Relaxed structures from a DFT study of a Si dangling bond (backed by three C) near the interface of nitrided SiO2 on the polar faces of 4H-SiC

They can include metastable forms and reference structures, such as a clean host or a free molecule. Learned potentials proposed many of the starting structures, and made any amorphous part.

A periodic cell (C83H2N13O62Si122, charge -1), relaxed in r2SCAN:
282
Lattice="11.0972 0 0 -0.4268 11.089 0 -0.4669 -0.38 26.8402" pbc="T T T"
C 7.984 0.703 0.544
C 2.024 2.06 0.711
C 3.285 7.289 0.693
C 0.208 7.949 0.685
C 10.128 2.94 0.794
C 6.339 6.517 0.754
N 5.003 1.379 0.918
C 1.213 5.059 0.86
N 8.373 8.787 0.882
N 5.404 9.566 0.861
N 2.448 10.251 0.936
N 10.541 10.971 0.892
N 7.093 3.609 0.965
N 4.192 4.286 0.966
N 9.249 5.825 1
Si 9.728 1.135 1.31
Si 5.026 7.854 1.283
Si 1.993 8.552 1.332
Si 10.045 9.289 1.297
Si 7.102 10.007 1.257
Si 1.574 0.324 1.361
Si 6.679 1.904 1.352
Si 3.756 2.59 1.362
Si 0.762 3.333 1.426
Si 8.775 4.137 1.432
Si 5.84 4.777 1.436
Si 2.943 5.515 1.427
Si 8.048 7.077 1.404
Si 4.137 10.759 1.362
Si -0.159 6.251 1.467
C 1.576 0.379 3.245
C 9.683 1.135 3.209
C 6.709 1.857 3.237
C 4.993 7.774 3.194
C 1.992 8.498 3.224
C 10.125 9.24 3.206
C 7.128 10.029 3.18
C 4.141 10.735 3.244
C 3.711 2.593 3.253
C 0.745 3.335 3.289
C 8.83 4.089 3.294
C 5.855 4.829 3.297
C 2.881 5.565 3.29
C -0.12 6.288 3.314
C 7.98 7.057 3.274
Si 8.837 10.488 3.847
Si 6.276 0.141 3.878
Si 3.285 0.872 3.89
Si 0.299 1.606 3.886
Si 8.406 2.354 3.89
Si 5.425 3.089 3.898
Si 2.453 3.83 3.914
Si 10.546 4.562 3.924
Si 7.556 5.329 3.922
Si 4.582 6.064 3.906
Si 1.591 6.788 3.91
Si 9.69 7.539 3.906
Si 6.699 8.298 3.861
Si 3.709 9.007 3.864
Si 0.722 9.739 3.874
C 8.837 10.481 5.748
C 6.275 0.138 5.773
C 3.287 0.877 5.777
C 0.299 1.609 5.773
C 8.411 2.351 5.779
C 5.43 3.092 5.78
C 2.447 3.837 5.794
C 10.548 4.57 5.799
C 7.557 5.324 5.797
C 4.58 6.064 5.787
C 1.589 6.793 5.795
C 9.689 7.538 5.787
C 6.695 8.283 5.763
C 3.711 9.005 5.766
C 0.729 9.738 5.766
Si 1.581 0.372 6.399
Si 9.689 1.111 6.396
Si 6.706 1.859 6.417
Si 3.726 2.602 6.412
Si 0.735 3.337 6.412
Si 8.832 4.084 6.409
Si 5.851 4.821 6.418
Si 2.877 5.566 6.42
Si -0.127 6.306 6.413
Si 7.979 7.05 6.42
Si 4.995 7.785 6.42
Si 2.01 8.515 6.425
Si 10.12 9.26 6.409
Si 7.129 9.999 6.406
Si 4.138 10.733 6.406
C 1.584 0.369 8.276
C 9.69 1.107 8.269
C 6.705 1.863 8.3
C 3.732 2.606 8.286
C 0.736 3.341 8.288
C 8.827 4.089 8.275
C 5.847 4.817 8.295
C 2.881 5.568 8.294
C -0.13 6.312 8.284
C 7.983 7.045 8.303
C 4.995 7.781 8.302
C 2.01 8.515 8.318
C 10.124 9.263 8.293
C 7.128 9.997 8.291
C 4.134 10.735 8.29
Si -0.118 -0.104 8.935
Si 7.986 0.629 8.943
Si 4.997 1.368 8.939
Si 2.034 2.083 8.89
Si 10.092 2.84 8.872
Si 7.13 3.593 8.939
Si 1.167 5.102 8.897
Si 9.27 5.806 8.94
Si 6.271 6.54 8.941
Si 8.417 8.774 8.937
Si 5.414 9.506 8.939
Si 4.146 4.331 8.95
Si 3.296 7.286 8.977
Si 0.296 8.026 8.955
Si 2.431 10.239 8.955
C 10.088 2.837 10.72
C -0.109 -0.094 10.84
C 7.987 0.624 10.825
C 4.99 1.376 10.834
C 2.044 2.073 10.75
C 7.139 3.593 10.833
C 1.173 5.113 10.756
C 9.273 5.805 10.827
C 6.276 6.508 10.81
C 8.439 8.785 10.812
C 5.388 9.524 10.809
C 4.147 4.331 10.858
C 3.31 7.286 10.872
C 0.29 8.022 10.863
C 2.421 10.236 10.866
Si 0.733 3.342 11.156
Si 9.698 1.139 11.437
Si 6.708 1.863 11.441
Si 8.866 4.076 11.438
Si 7.951 7.08 11.449
Si 1.587 0.397 11.503
Si 3.705 2.607 11.465
Si 5.865 4.822 11.48
Si 2.861 5.563 11.493
Si -0.126 6.281 11.487
Si 5.099 7.792 11.543
Si 2.005 8.492 11.492
Si 10.119 9.28 11.475
Si 7.097 9.937 11.476
Si 4.139 10.734 11.459
C 0.735 3.332 12.881
C 9.732 1.174 13.343
C 6.682 1.892 13.317
C 8.055 7.006 13.314
C 3.688 2.613 13.378
C 8.903 4.049 13.368
C 5.901 4.838 13.406
C 2.825 5.502 13.438
Si 6.688 8.266 13.37
C 1.963 8.494 13.387
C 10.105 9.312 13.394
C 7.129 10.085 13.365
C 4.14 10.715 13.358
C 1.591 0.419 13.5
C -0.12 6.257 13.452
C 4.904 7.701 13.496
Si 0.358 1.844 13.902
Si 8.408 2.356 13.929
Si 2.213 3.741 13.892
Si -0.373 4.388 13.904
Si 7.663 5.322 13.944
Si 6.259 0.17 13.957
Si 3.335 0.889 14.011
Si 5.424 3.132 13.994
Si 9.679 7.578 13.971
Si 3.674 8.992 13.961
Si 8.809 10.564 13.965
Si 4.541 5.966 14.083
Si 1.574 6.739 14.084
Si 0.706 9.748 14.074
C 0.737 3.304 15.201
O 3.635 0.974 15.643
O 8.389 2.188 15.574
O 7.924 5.438 15.572
O 3.453 9.013 15.588
O 8.581 10.738 15.614
N 6.301 0.405 15.711
O 4.541 5.666 15.729
N 9.479 7.78 15.687
N 5.378 3.097 15.766
N 0.705 9.444 15.836
N 1.628 6.817 15.874
Si 7.928 0.749 16.198
Si 5.057 1.459 16.302
H 0.722 3.279 16.291
Si 2.11 8.466 16.305
Si 8.973 6.316 16.436
Si 5.009 4.482 16.746
O 10.353 5.45 16.71
Si 10.448 8.781 16.71
Si 0.604 6.27 17.177
O 6.114 5.152 17.748
O 0.017 7.692 17.739
O 7.922 0.866 17.784
O 3.909 3.922 17.848
O 8.224 6.755 17.776
O 2.566 8.444 17.839
O 4.9 1.506 17.925
O 9.729 9.677 17.86
Si 6.872 6.335 18.536
O 1.154 5.665 18.609
O 5.959 7.668 18.701
O 0.288 0.634 18.831
Si 3.994 2.581 18.762
O 2.51 1.989 18.995
Si 10.001 10.468 19.232
Si 7.621 0.388 19.284
O 6.037 10.333 19.343
Si 2.464 8.856 19.377
O 2.084 10.427 19.431
Si 1.717 0.74 19.591
Si 5.537 8.829 19.748
O 9.008 -0.213 19.821
O 7.425 5.808 19.957
Si 0.677 6.378 20.023
O 3.948 8.766 20.004
O 7.395 1.738 20.146
O 10.136 6.217 20.126
O 1.429 7.837 20.114
O 4.628 2.803 20.227
O -0.388 9.801 20.573
Si 8.801 5.52 20.759
O 8.924 3.89 20.876
O 1.385 0.873 21.188
O 6.219 8.434 21.156
Si 7.914 2.705 21.348
O 1.185 5.645 21.387
Si 5.127 2.609 21.745
Si 0.196 10.667 21.838
O 6.545 3.378 21.922
O 5.435 1.065 22.156
O 8.574 6.136 22.229
O 7.581 10.418 22.166
O 8.651 1.826 22.498
Si 6.594 9.197 22.512
O 10.514 0.021 22.793
O 3.98 3.11 22.755
O 1.26 9.902 22.796
Si 8.959 0.318 23.007
Si 1.287 5.779 22.989
O 5.299 9.803 23.261
O 2.338 6.921 23.437
Si 5.274 0.234 23.537
O 1.828 4.372 23.544
Si 7.726 6.605 23.498
O 7.329 8.158 23.464
O 6.394 5.698 23.664
O -0.104 6.123 23.729
O 3.712 0.226 23.868
Si 3.179 3.658 24.036
Si 2.031 10.356 24.155
O 8.608 0.002 24.573
O 4.584 7.313 24.676
O 6.132 0.869 24.777
O 4.195 4.677 24.775
Si 5.292 5.859 24.825
O 8.632 6.53 24.814
Si 2.987 7.52 24.783
O 2.572 9.056 24.924
O 1.499 0.128 25.12
O 2.641 2.53 25.063
Si 10.124 6.047 25.095
O -0.059 2.154 25.202
O 8.266 2.363 25.342
Si 7.593 0.863 25.517
O 9.98 4.463 25.451
Si 1.417 1.649 25.68
Si 9.73 2.906 25.819
O 2.529 6.699 26.113
O -0.287 7.144 26.112
O 6.125 5.868 26.201
H 0.792 4.684 26.61

A periodic cell (C83H2N13O62Si122, net moment 1 μB), relaxed in r2SCAN:
282
Lattice="11.0972 0 0 -0.4268 11.089 0 -0.4669 -0.38 26.8402" pbc="T T T"
C 7.986 0.701 0.545
C 2.027 2.059 0.714
C 3.287 7.288 0.695
C 0.209 7.948 0.687
C 10.13 2.939 0.797
C 6.341 6.515 0.756
N 5.006 1.377 0.925
C 1.216 5.058 0.864
N 8.375 8.786 0.888
N 5.406 9.566 0.867
N 2.45 10.249 0.942
N 10.544 10.971 0.898
N 7.095 3.607 0.972
N 4.194 4.284 0.973
N 9.251 5.824 1.007
Si 9.729 1.135 1.309
Si 5.028 7.853 1.281
Si 1.995 8.551 1.333
Si 10.047 9.289 1.296
Si 7.104 10.007 1.255
Si 1.577 0.324 1.361
Si 6.681 1.902 1.352
Si 3.758 2.588 1.363
Si 0.764 3.332 1.425
Si 8.777 4.135 1.431
Si 5.843 4.776 1.437
Si 2.945 5.514 1.427
Si 8.049 7.076 1.404
Si 4.14 10.758 1.362
Si -0.158 6.25 1.466
C 9.684 1.133 3.213
C 6.711 1.856 3.243
C 4.995 7.772 3.198
C 1.994 8.497 3.23
C 10.127 9.239 3.211
C 7.13 10.028 3.186
C 4.143 10.733 3.25
C 1.579 0.378 3.251
C 3.714 2.591 3.259
C 0.747 3.333 3.292
C 8.832 4.087 3.299
C 5.857 4.828 3.303
C 2.883 5.563 3.294
C -0.118 6.287 3.317
C 7.981 7.056 3.279
Si 8.838 10.486 3.846
Si 6.277 0.14 3.878
Si 3.288 0.869 3.892
Si 0.301 1.604 3.885
Si 8.408 2.352 3.889
Si 5.427 3.089 3.899
Si 2.454 3.828 3.913
Si 10.548 4.56 3.922
Si 7.558 5.328 3.922
Si 4.584 6.062 3.905
Si 1.592 6.786 3.908
Si 9.691 7.538 3.905
Si 6.7 8.297 3.86
Si 3.711 9.005 3.864
Si 0.723 9.738 3.874
C 6.277 0.137 5.781
C 3.292 0.872 5.787
C 0.302 1.606 5.777
C 8.413 2.35 5.783
C 5.433 3.093 5.789
C 2.449 3.833 5.797
C 10.55 4.568 5.802
C 7.559 5.324 5.803
C 4.582 6.063 5.793
C 1.589 6.79 5.798
C 9.69 7.536 5.792
C 6.696 8.282 5.77
C 3.713 9.003 5.773
C 0.729 9.736 5.773
C 8.838 10.479 5.754
Si 1.583 0.37 6.398
Si 9.691 1.109 6.393
Si 6.708 1.859 6.415
Si 3.729 2.599 6.411
Si 0.737 3.334 6.408
Si 8.835 4.083 6.406
Si 5.853 4.823 6.42
Si 2.878 5.563 6.415
Si -0.126 6.303 6.409
Si 7.98 7.049 6.417
Si 4.996 7.784 6.416
Si 2.009 8.513 6.42
Si 10.119 9.258 6.409
Si 7.13 9.998 6.404
Si 4.143 10.729 6.411
C 1.586 0.365 8.28
C 9.692 1.105 8.273
C 6.708 1.863 8.306
C 3.735 2.603 8.291
C 0.738 3.337 8.29
C 8.829 4.088 8.279
C 5.85 4.822 8.31
C 2.88 5.563 8.295
C -0.13 6.309 8.287
C 7.983 7.045 8.311
C 4.995 7.778 8.31
C 2.008 8.512 8.32
C 10.121 9.261 8.305
C 7.129 9.995 8.3
C 4.142 10.727 8.31
Si -0.114 -0.105 8.934
Si 7.989 0.63 8.933
Si 4.999 1.367 8.94
Si 2.036 2.08 8.889
Si 10.096 2.838 8.868
Si 7.133 3.593 8.936
Si 4.146 4.327 8.949
Si 1.166 5.096 8.892
Si 9.271 5.804 8.931
Si 6.274 6.547 8.944
Si 8.414 8.773 8.939
Si 5.422 9.496 8.947
Si 3.29 7.28 8.957
Si 0.294 8.022 8.951
Si 2.432 10.236 8.955
C 10.089 2.837 10.719
C -0.107 -0.096 10.842
C 7.991 0.636 10.831
C 4.995 1.367 10.836
C 2.047 2.07 10.752
C 7.14 3.599 10.833
C 1.168 5.108 10.755
C 9.276 5.801 10.833
C 6.277 6.546 10.842
C 8.417 8.781 10.835
C 5.416 9.486 10.85
C 4.149 4.33 10.859
C 3.282 7.272 10.865
C 0.282 8.019 10.862
C 2.426 10.231 10.868
Si 0.735 3.336 11.158
Si 9.712 1.145 11.441
Si 6.702 1.874 11.446
Si 8.868 4.066 11.442
Si 7.993 7.048 11.435
Si 1.592 0.396 11.506
Si 3.707 2.601 11.467
Si 5.867 4.823 11.483
Si 2.847 5.542 11.495
Si -0.119 6.278 11.492
Si 4.99 7.754 11.498
Si 1.987 8.497 11.493
Si 10.12 9.282 11.48
Si 7.123 10.001 11.456
Si 4.142 10.728 11.468
C 0.737 3.331 12.883
C 9.729 1.174 13.341
C 6.686 1.886 13.316
C 8.009 7.052 13.299
C 7.116 10.019 13.345
C 3.691 2.613 13.378
C 8.904 4.052 13.364
C 5.906 4.834 13.399
C 2.827 5.505 13.435
C -0.125 6.255 13.45
C 4.965 7.723 13.427
C 1.969 8.489 13.379
C 10.114 9.315 13.391
C 4.14 10.714 13.36
C 1.594 0.419 13.5
Si 0.361 1.841 13.908
Si 8.409 2.36 13.933
Si 2.215 3.738 13.899
Si -0.372 4.386 13.91
Si 7.664 5.332 13.932
Si 3.684 8.988 13.941
Si 6.258 0.163 13.955
Si 3.336 0.89 14.015
Si 5.425 3.13 13.997
Si 9.679 7.586 13.964
Si 6.708 8.264 13.961
Si 8.809 10.558 13.954
Si 4.553 5.964 14.065
Si 1.57 6.736 14.09
Si 0.718 9.747 14.078
C 0.737 3.304 15.205
O 7.948 5.457 15.548
O 3.641 0.971 15.642
O 8.392 2.194 15.574
O 3.484 8.952 15.565
O 8.56 10.742 15.591
N 6.304 0.411 15.7
O 4.551 5.682 15.707
N 9.494 7.786 15.677
N 5.379 3.106 15.76
N 0.732 9.434 15.828
N 1.632 6.802 15.871
Si 7.927 0.757 16.203
Si 5.06 1.467 16.303
H 0.722 3.279 16.294
Si 2.131 8.445 16.304
Si 8.981 6.328 16.439
Si 5.013 4.497 16.741
O 10.355 5.454 16.704
Si -0.628 8.784 16.707
Si 0.609 6.263 17.184
O 6.126 5.172 17.723
O 0.026 7.691 17.731
O 7.92 0.87 17.783
O 3.916 3.934 17.838
O 8.224 6.777 17.765
O 2.59 8.429 17.832
O 9.754 9.696 17.837
O 4.909 1.52 17.921
Si 6.874 6.351 18.532
O 1.158 5.661 18.61
O 5.953 7.676 18.697
O 0.282 0.654 18.832
Si 3.997 2.593 18.761
O 2.515 1.993 18.974
Si 10.008 10.476 19.226
Si 7.621 0.387 19.287
O 6.028 10.342 19.333
Si 2.468 8.858 19.369
O 2.076 10.426 19.385
Si 1.721 0.744 19.577
Si 5.535 8.838 19.749
O 9.003 -0.236 19.803
O 7.433 5.812 19.943
Si 0.681 6.378 20.029
O 3.946 8.777 20.005
O 7.407 1.738 20.145
O 10.14 6.218 20.119
O 1.43 7.839 20.1
O 4.627 2.812 20.224
O -0.378 9.809 20.563
Si 8.804 5.522 20.756
O 8.926 3.894 20.87
O 6.228 8.444 21.148
O 1.411 0.868 21.178
Si 7.918 2.711 21.348
O 1.191 5.651 21.391
Si 5.128 2.617 21.745
Si 0.207 10.672 21.832
O 6.547 3.385 21.914
O 5.436 1.072 22.153
O 8.573 6.141 22.222
O 7.59 10.426 22.163
O 8.653 1.835 22.501
Si 6.602 9.204 22.508
O 10.522 0.038 22.779
O 3.983 3.118 22.754
O 1.262 9.903 22.795
Si 8.967 0.326 23.004
Si 1.292 5.781 22.995
O 5.304 9.807 23.252
O 2.347 6.92 23.441
Si 5.277 0.237 23.532
O 1.83 4.372 23.548
Si 7.728 6.61 23.495
O 7.335 8.163 23.459
O 6.395 5.704 23.665
O -0.1 6.126 23.731
O 3.715 0.227 23.867
Si 3.183 3.661 24.038
Si 2.034 10.357 24.155
O 8.619 0.009 24.572
O 4.589 7.317 24.694
O 6.136 0.868 24.775
O 4.198 4.68 24.781
Si 5.295 5.861 24.828
O 8.634 6.531 24.811
Si 2.991 7.523 24.788
O 2.572 9.058 24.928
O 1.503 0.129 25.123
O 2.647 2.533 25.068
Si 10.125 6.049 25.093
O -0.056 2.156 25.206
O 8.267 2.366 25.347
Si 7.597 0.864 25.512
O 9.982 4.466 25.459
Si 1.422 1.651 25.678
Si 9.732 2.909 25.818
O 2.526 6.701 26.118
O -0.288 7.144 26.117
O 6.131 5.862 26.206
H 0.793 4.685 26.614

A periodic cell (C83H2N13O62Si122, charge +1), relaxed in r2SCAN:
282
Lattice="11.0972 0 0 -0.4268 11.089 0 -0.4669 -0.38 26.8402" pbc="T T T"
C 7.987 0.701 0.547
C 2.027 2.059 0.716
C 3.288 7.288 0.695
C 0.21 7.948 0.687
C 10.13 2.939 0.798
C 6.343 6.515 0.756
N 5.007 1.377 0.927
C 1.217 5.058 0.866
N 8.376 8.786 0.89
N 5.407 9.566 0.869
N 2.452 10.25 0.945
N 10.545 10.971 0.9
N 7.096 3.607 0.975
N 4.195 4.284 0.976
N 9.252 5.824 1.01
Si 9.73 1.136 1.306
Si 6.683 1.902 1.35
Si 5.029 7.853 1.277
Si 1.996 8.551 1.33
Si 10.048 9.289 1.293
Si 7.105 10.008 1.252
Si 1.578 0.325 1.359
Si 3.758 2.588 1.36
Si 0.765 3.331 1.424
Si 8.779 4.135 1.429
Si 5.844 4.777 1.434
Si 2.946 5.515 1.425
Si 8.051 7.076 1.402
Si 4.141 10.758 1.359
Si -0.156 6.249 1.465
C 9.686 1.134 3.216
C 6.712 1.856 3.245
C 4.996 7.773 3.199
C 1.995 8.497 3.231
C 10.128 9.239 3.212
C 7.131 10.028 3.187
C 1.58 0.378 3.252
C 3.715 2.591 3.261
C 0.748 3.334 3.295
C 8.834 4.088 3.301
C 5.858 4.828 3.304
C 2.884 5.563 3.296
C -0.117 6.287 3.319
C 7.982 7.057 3.28
C 4.144 10.733 3.251
Si 8.84 10.487 3.842
Si 6.279 0.14 3.874
Si 3.289 0.87 3.888
Si 0.302 1.605 3.882
Si 8.409 2.353 3.886
Si 5.428 3.089 3.896
Si 2.455 3.829 3.91
Si 10.55 4.561 3.92
Si 7.559 5.328 3.918
Si 4.585 6.063 3.901
Si 1.594 6.786 3.905
Si 9.693 7.538 3.901
Si 6.702 8.297 3.855
Si 3.713 9.006 3.859
Si 0.725 9.738 3.87
C 6.279 0.138 5.782
C 3.293 0.874 5.788
C 0.303 1.608 5.78
C 8.415 2.351 5.785
C 5.434 3.093 5.79
C 2.45 3.834 5.8
C 10.552 4.569 5.804
C 7.56 5.324 5.804
C 4.583 6.063 5.795
C 1.591 6.791 5.8
C 9.692 7.537 5.794
C 6.698 8.283 5.771
C 3.714 9.004 5.774
C 0.731 9.736 5.774
C 8.84 10.48 5.755
Si 1.585 0.371 6.393
Si 9.693 1.111 6.388
Si 6.71 1.86 6.409
Si 3.73 2.6 6.406
Si 0.739 3.335 6.404
Si 8.836 4.083 6.401
Si 5.855 4.823 6.413
Si 2.879 5.563 6.41
Si -0.124 6.304 6.405
Si 7.982 7.049 6.408
Si 4.997 7.784 6.407
Si 2.011 8.513 6.415
Si 10.122 9.259 6.403
Si 7.132 10 6.396
Si 4.144 10.73 6.404
C 1.588 0.367 8.281
C 9.694 1.107 8.276
C 6.709 1.864 8.309
C 3.736 2.604 8.292
C 0.74 3.339 8.294
C 8.831 4.089 8.282
C 5.851 4.821 8.311
C 2.881 5.564 8.298
C -0.128 6.31 8.29
C 7.985 7.045 8.312
C 4.996 7.779 8.311
C 2.01 8.513 8.324
C 10.125 9.262 8.305
C 7.131 9.997 8.301
C 4.142 10.729 8.31
Si -0.112 -0.103 8.929
Si 7.991 0.633 8.924
Si 5 1.369 8.935
Si 2.037 2.081 8.887
Si 10.098 2.84 8.866
Si 7.135 3.594 8.932
Si 4.146 4.327 8.944
Si 1.167 5.096 8.89
Si 9.274 5.804 8.922
Si 6.275 6.545 8.928
Si 3.291 7.28 8.947
Si 0.296 8.023 8.947
Si 8.419 8.775 8.924
Si 5.422 9.5 8.93
Si 2.432 10.238 8.95
C 10.09 2.839 10.722
C -0.105 -0.094 10.842
C 7.994 0.642 10.836
C 4.996 1.369 10.838
C 2.047 2.072 10.754
C 7.142 3.599 10.835
C 1.169 5.111 10.759
C 9.281 5.798 10.838
C 6.279 6.544 10.839
C 8.421 8.781 10.831
C 5.418 9.491 10.846
C 4.149 4.33 10.86
C 3.28 7.273 10.874
C 0.284 8.02 10.864
C 2.427 10.233 10.869
Si 0.736 3.338 11.16
Si 9.72 1.149 11.441
Si 6.699 1.878 11.446
Si 8.869 4.061 11.444
Si 8.003 7.041 11.394
Si 4.987 7.756 11.449
Si 7.129 10.011 11.413
Si 1.593 0.4 11.504
Si 3.705 2.602 11.466
Si 5.864 4.816 11.479
Si 2.848 5.538 11.497
Si -0.112 6.281 11.495
Si 1.986 8.504 11.494
Si 10.129 9.286 11.475
Si 4.138 10.735 11.463
C 0.735 3.336 12.887
C 9.729 1.176 13.343
C 6.688 1.882 13.318
C 8.009 7.053 13.304
C 3.69 2.615 13.38
C 8.902 4.054 13.37
C 5.904 4.83 13.399
C 2.829 5.51 13.439
C 1.974 8.49 13.38
C 10.118 9.317 13.39
C 7.116 10.016 13.359
C 4.138 10.718 13.359
C 1.593 0.421 13.501
C -0.129 6.26 13.456
C 4.977 7.728 13.464
Si 6.706 8.268 13.65
Si 0.363 1.846 13.913
Si 8.409 2.36 13.94
Si 2.214 3.739 13.905
Si -0.371 4.387 13.921
Si 7.653 5.313 13.938
Si 6.241 0.175 13.965
Si 3.331 0.897 14.019
Si 5.422 3.123 14.005
Si 9.694 7.598 13.977
Si 3.672 9.008 13.951
Si 8.831 10.564 13.961
Si 4.552 5.939 14.08
Si 1.57 6.738 14.1
Si 0.725 9.751 14.084
C 0.738 3.305 15.212
O 7.932 5.485 15.543
O 3.64 0.968 15.642
O 8.39 2.194 15.579
O 3.486 8.944 15.57
O 8.542 10.738 15.585
N 6.3 0.407 15.703
O 4.558 5.678 15.715
N 9.465 7.804 15.679
N 5.38 3.103 15.764
N 0.731 9.429 15.826
N 1.632 6.8 15.874
Si 7.921 0.76 16.215
Si 5.054 1.466 16.315
H 0.724 3.278 16.301
Si 2.128 8.44 16.317
Si 8.976 6.337 16.45
O 10.349 5.46 16.688
Si -0.632 8.792 16.714
Si 5.016 4.491 16.759
Si 0.606 6.26 17.191
O 6.131 5.171 17.726
O 0.017 7.689 17.723
O 7.911 0.866 17.789
O 3.915 3.928 17.844
O 8.21 6.786 17.766
O 2.589 8.421 17.838
O 9.754 9.708 17.834
O 4.905 1.517 17.926
O 1.151 5.657 18.611
Si 6.868 6.351 18.551
O 5.942 7.674 18.699
O 0.272 0.661 18.84
Si 3.993 2.588 18.775
O 2.51 1.989 18.972
Si 10.005 10.479 19.236
Si 7.611 0.382 19.298
O 6.016 10.339 19.327
Si 2.46 8.857 19.378
O 2.064 10.423 19.37
Si 1.715 0.743 19.582
O 8.992 -0.252 19.802
Si 5.527 8.837 19.758
O 7.434 5.811 19.951
Si 0.677 6.371 20.039
O 3.938 8.777 20.011
O 7.405 1.735 20.148
O 10.137 6.211 20.117
O 1.419 7.835 20.096
O 4.626 2.808 20.231
O -0.379 9.809 20.565
Si 8.806 5.516 20.767
O 8.925 3.888 20.869
O 1.416 0.861 21.182
O 6.227 8.444 21.15
Si 7.917 2.708 21.355
O 1.192 5.645 21.395
Si 5.127 2.615 21.756
Si 0.207 10.669 21.84
O 6.546 3.385 21.915
O 5.437 1.07 22.158
O 8.578 6.135 22.23
O 7.587 10.425 22.164
O 8.652 1.833 22.505
Si 6.602 9.203 22.514
O 10.521 0.036 22.78
O 3.981 3.118 22.759
O 1.262 9.897 22.799
Si 8.966 0.323 23.008
Si 1.295 5.778 23.002
O 5.303 9.804 23.256
O 2.351 6.918 23.442
Si 5.275 0.234 23.537
Si 7.729 6.608 23.501
O 7.338 8.161 23.459
O 1.829 4.369 23.556
O 6.397 5.702 23.668
O -0.098 6.128 23.732
O 3.713 0.224 23.869
Si 3.183 3.66 24.045
Si 2.034 10.352 24.16
O 8.618 0.006 24.575
O 4.591 7.316 24.701
O 6.135 0.866 24.78
O 4.199 4.677 24.787
Si 5.297 5.858 24.831
O 8.635 6.532 24.818
Si 2.994 7.521 24.789
O 2.572 9.055 24.934
O 1.502 0.125 25.127
O 2.649 2.53 25.074
Si 10.127 6.05 25.094
O -0.056 2.154 25.207
O 8.267 2.366 25.349
Si 7.597 0.864 25.512
O 9.984 4.467 25.462
Si 1.422 1.648 25.678
Si 9.733 2.909 25.817
O 2.526 6.698 26.119
O -0.284 7.143 26.12
O 6.135 5.858 26.209
H 0.794 4.684 26.616
